Relaxed structures: HfNbCr4

Biaxial strain was applied to HfNbCr4 in the (110) plane. Positive strain is tensile. The atoms and the rest of the lattice relaxed, so that the only stress is the imposed one.

HfNbCr4 (F-43m), -1.5% biaxial strain in the (110) plane, relaxed in r2SCAN:
{"group": "Imm2", "cell": {"a": 4.862, "b": 5.009, "c": 6.876}, "sites": [["Cr", "4c", 0.2497, 0, 0.6245], ["Cr", "4d", 0, 0.2498, 0.3752], ["Hf", "2a", 0, 0, 0.9999], ["Nb", "2b", 0, 0.5, 0.7508]]}

HfNbCr4 (F-43m), -1.5% biaxial strain in the (110) plane, relaxed in PBEsol:
{"group": "Imm2", "cell": {"a": 4.83, "b": 4.978, "c": 6.831}, "sites": [["Cr", "4c", 0.2497, 0, 0.3755], ["Cr", "4d", 0, 0.2497, 0.6248], ["Hf", "2a", 0, 0, 0.0001], ["Nb", "2b", 0, 0.5, 0.2493]]}

HfNbCr4 (F-43m), -1.5% biaxial strain in the (110) plane, relaxed in HSE06:
{"group": "Imm2", "cell": {"a": 4.838, "b": 4.99, "c": 6.842}, "sites": [["Cr", "4c", 0.2497, 0, 0.3756], ["Cr", "4d", 0, 0.2499, 0.6248], ["Hf", "2a", 0, 0, 0], ["Nb", "2b", 0, 0.5, 0.2492]]}

HfNbCr4 (F-43m), +1.5% biaxial strain in the (110) plane, relaxed in r2SCAN:
{"group": "Imm2", "cell": {"a": 4.863, "b": 5.01, "c": 7.085}, "sites": [["Cr", "4c", 0.2494, 0, 0.6248], ["Cr", "4d", 0, 0.2494, 0.3748], ["Hf", "2a", 0, 0, 0.9997], ["Nb", "2b", 0, 0.5, 0.751]]}

HfNbCr4 (F-43m), +1.5% biaxial strain in the (110) plane, relaxed in PBEsol:
{"group": "Imm2", "cell": {"a": 4.831, "b": 4.978, "c": 7.039}, "sites": [["Cr", "4c", 0.2494, 0, 0.3752], ["Cr", "4d", 0, 0.2493, 0.6251], ["Hf", "2a", 0, 0, 0.0002], ["Nb", "2b", 0, 0.5, 0.2491]]}

HfNbCr4 (F-43m), +1.5% biaxial strain in the (110) plane, relaxed in HSE06:
{"group": "Imm2", "cell": {"a": 4.835, "b": 4.985, "c": 7.05}, "sites": [["Cr", "4c", 0.2493, 0, 0.6247], ["Cr", "4d", 0, 0.2494, 0.3747], ["Hf", "2a", 0, 0, 0.9998], ["Nb", "2b", 0, 0.5, 0.7513]]}

HfNbCr4 (F-43m), +3% biaxial strain in the (110) plane, relaxed in r2SCAN:
{"group": "Imm2", "cell": {"a": 4.79, "b": 5.084, "c": 7.19}, "sites": [["Cr", "4c", 0.2493, 0, 0.3752], ["Cr", "4d", 0, 0.2491, 0.6257], ["Hf", "2a", 0, 0, 0.0007], ["Nb", "2b", 0, 0.5, 0.2476]]}

HfNbCr4 (F-43m), +3% biaxial strain in the (110) plane, relaxed in PBEsol:
{"group": "Imm2", "cell": {"a": 4.76, "b": 5.051, "c": 7.143}, "sites": [["Cr", "4c", 0.2493, 0, 0.3752], ["Cr", "4d", 0, 0.249, 0.6256], ["Hf", "2a", 0, 0, 0.0006], ["Nb", "2b", 0, 0.5, 0.2479]]}

HfNbCr4 (F-43m), +3% biaxial strain in the (110) plane, relaxed in HSE06:
{"group": "Imm2", "cell": {"a": 4.754, "b": 5.059, "c": 7.154}, "sites": [["Cr", "4c", 0.2489, 0, 0.6247], ["Cr", "4d", 0, 0.2491, 0.3741], ["Hf", "2a", 0, 0, 0.9992], ["Nb", "2b", 0, 0.5, 0.7533]]}

HfNbCr4 (F-43m), +3% biaxial strain in the (110) plane, other dimensions held, relaxed in r2SCAN:
{"group": "Imm2", "cell": {"a": 4.936, "b": 5.084, "c": 7.19}, "sites": [["Cr", "4c", 0.2494, 0, 0.3752], ["Cr", "4d", 0, 0.2494, 0.6253], ["Hf", "2a", 0, 0, 0.0003], ["Nb", "2b", 0, 0.5, 0.2487]]}

HfNbCr4 (F-43m), +3% biaxial strain in the (110) plane, other dimensions held, relaxed in PBEsol:
{"group": "Imm2", "cell": {"a": 4.904, "b": 5.051, "c": 7.143}, "sites": [["Cr", "4c", 0.2494, 0, 0.3752], ["Cr", "4d", 0, 0.2493, 0.6252], ["Hf", "2a", 0, 0, 0.0003], ["Nb", "2b", 0, 0.5, 0.2489]]}

HfNbCr4 (F-43m), +3% biaxial strain in the (110) plane, other dimensions held, relaxed in HSE06:
{"group": "Imm2", "cell": {"a": 4.912, "b": 5.059, "c": 7.154}, "sites": [["Cr", "4c", 0.2492, 0, 0.6247], ["Cr", "4d", 0, 0.2494, 0.3747], ["Hf", "2a", 0, 0, 0.9997], ["Nb", "2b", 0, 0.5, 0.7516]]}
